Relaxed surfaces of NbGa2Rh3 (P21/m)

Miller indices refer to the conventional cell with roughly a = 4.5 Å, b = 5.8 Å, c = 13.5 Å, beta = 100.5°. A slab's termination, or an adsorbate's site, needn't be the most stable one. Unless it was free, the lattice is the bulk crystal's, which may come from another functional.

A (001) slab with OH added as an adsorbate (Ga16HNb8ORh24), relaxed in RPBE with the first 32 atoms held:
50
Lattice="4.581 5.8335 0 -4.581 5.8335 0 0 0 26.115" pbc="T T F"
Ga -2.835 4.375 5.95
Ga 1.746 4.375 5.95
Ga -2.849 7.292 6.11
Ga 1.732 7.292 6.11
Rh -0.545 2.969 6.294
Rh -0.545 5.781 6.294
Rh 4.036 5.781 6.294
Rh -0.545 8.802 6.294
Nb -0.666 1.458 8.318
Nb -0.666 7.292 8.318
Rh 1.629 2.936 8.41
Ga -0.692 4.375 8.445
Rh -2.952 5.814 8.41
Rh 1.629 5.814 8.41
Rh 1.629 8.77 8.41
Ga -0.692 10.209 8.445
Ga -3.391 7.292 10.609
Ga 1.19 7.292 10.609
Rh -1.103 2.92 10.687
Nb -3.385 4.375 10.667
Nb 1.197 4.375 10.667
Rh -1.103 5.83 10.687
Rh 3.478 5.83 10.687
Rh -1.103 8.754 10.687
Rh 0.631 2.913 12.928
Rh -3.95 5.837 12.928
Rh 0.631 5.837 12.928
Nb -1.669 7.292 12.948
Nb 2.912 7.292 12.948
Rh 0.631 8.746 12.928
Ga -1.663 4.375 13.006
Ga 2.918 4.375 13.006
Ga 0.231 1.46 15.169
Rh -2.079 2.882 15.235
Rh -2.086 5.845 15.214
Rh 2.483 5.834 15.229
Ga 0.245 7.284 15.164
Rh -2.108 8.715 15.184
Nb 0.2 4.398 15.305
Nb 0.214 10.198 15.261
Rh 0.146 2.936 17.346
Rh -4.505 5.874 17.321
Rh 0.073 8.752 17.26
Ga 2.45 4.315 17.429
Rh -0.152 5.966 17.35
Ga -2.24 4.392 17.519
Ga -2.328 7.287 17.649
Ga 2.578 7.321 17.666
O 1.198 6.777 18.995
H 1.489 6.09 19.621

A (001) slab with OH added as an adsorbate (Ga16HNb8ORh24), relaxed in RPBE with the first 32 atoms held:
50
Lattice="4.581 5.8335 0 -4.581 5.8335 0 0 0 26.115" pbc="T T F"
Ga -2.835 4.375 5.95
Ga 1.746 4.375 5.95
Ga -2.849 7.292 6.11
Ga 1.732 7.292 6.11
Rh -0.545 2.969 6.294
Rh -0.545 5.781 6.294
Rh 4.036 5.781 6.294
Rh -0.545 8.802 6.294
Nb -0.666 1.458 8.318
Nb -0.666 7.292 8.318
Rh 1.629 2.936 8.41
Ga -0.692 4.375 8.445
Rh -2.952 5.814 8.41
Rh 1.629 5.814 8.41
Rh 1.629 8.77 8.41
Ga -0.692 10.209 8.445
Ga -3.391 7.292 10.609
Ga 1.19 7.292 10.609
Rh -1.103 2.92 10.687
Nb -3.385 4.375 10.667
Nb 1.197 4.375 10.667
Rh -1.103 5.83 10.687
Rh 3.478 5.83 10.687
Rh -1.103 8.754 10.687
Rh 0.631 2.913 12.928
Rh -3.95 5.837 12.928
Rh 0.631 5.837 12.928
Nb -1.669 7.292 12.948
Nb 2.912 7.292 12.948
Rh 0.631 8.746 12.928
Ga -1.663 4.375 13.006
Ga 2.918 4.375 13.006
Ga 0.194 1.458 15.169
Rh -2.102 2.896 15.21
Rh 2.479 5.855 15.21
Ga 0.186 7.292 15.151
Nb 0.198 4.393 15.28
Rh -2.117 5.874 15.253
Rh -2.117 8.71 15.253
Nb 0.198 10.191 15.28
Rh 0.071 2.907 17.333
Rh -4.51 5.843 17.333
Rh 0.288 5.891 17.292
Rh 0.288 8.693 17.292
Ga -2.164 4.369 17.471
Ga 2.417 4.381 17.471
Ga 2.528 7.292 17.629
Ga -2.466 7.292 17.713
O -0.913 7.292 18.902
H -1.028 7.292 19.867

A (001) slab with OH added as an adsorbate (Ga16HNb8ORh24), relaxed in RPBE with the first 32 atoms held:
50
Lattice="4.581 5.8335 0 -4.581 5.8335 0 0 0 26.115" pbc="T T F"
Ga -2.835 4.375 5.95
Ga 1.746 4.375 5.95
Ga -2.849 7.292 6.11
Ga 1.732 7.292 6.11
Rh -0.545 2.969 6.294
Rh -0.545 5.781 6.294
Rh 4.036 5.781 6.294
Rh -0.545 8.802 6.294
Nb -0.666 1.458 8.318
Nb -0.666 7.292 8.318
Rh 1.629 2.936 8.41
Ga -0.692 4.375 8.445
Rh -2.952 5.814 8.41
Rh 1.629 5.814 8.41
Rh 1.629 8.77 8.41
Ga -0.692 10.209 8.445
Ga -3.391 7.292 10.609
Ga 1.19 7.292 10.609
Rh -1.103 2.92 10.687
Nb -3.385 4.375 10.667
Nb 1.197 4.375 10.667
Rh -1.103 5.83 10.687
Rh 3.478 5.83 10.687
Rh -1.103 8.754 10.687
Rh 0.631 2.913 12.928
Rh -3.95 5.837 12.928
Rh 0.631 5.837 12.928
Nb -1.669 7.292 12.948
Nb 2.912 7.292 12.948
Rh 0.631 8.746 12.928
Ga -1.663 4.375 13.006
Ga 2.918 4.375 13.006
Ga 0.225 1.458 15.171
Rh -2.104 2.898 15.239
Rh -2.109 5.853 15.202
Rh 2.477 5.852 15.239
Ga 0.243 7.292 15.16
Rh -2.109 8.731 15.202
Nb 0.194 4.398 15.28
Nb 0.194 10.186 15.28
Rh 0.126 2.941 17.346
Rh -4.455 5.81 17.346
Rh -0.157 5.925 17.31
Rh -0.157 8.659 17.31
Ga -2.221 4.391 17.475
Ga 2.36 4.36 17.475
Ga -2.374 7.292 17.639
Ga 2.685 7.292 17.594
O 1.106 7.292 18.784
H 1.197 7.292 19.751
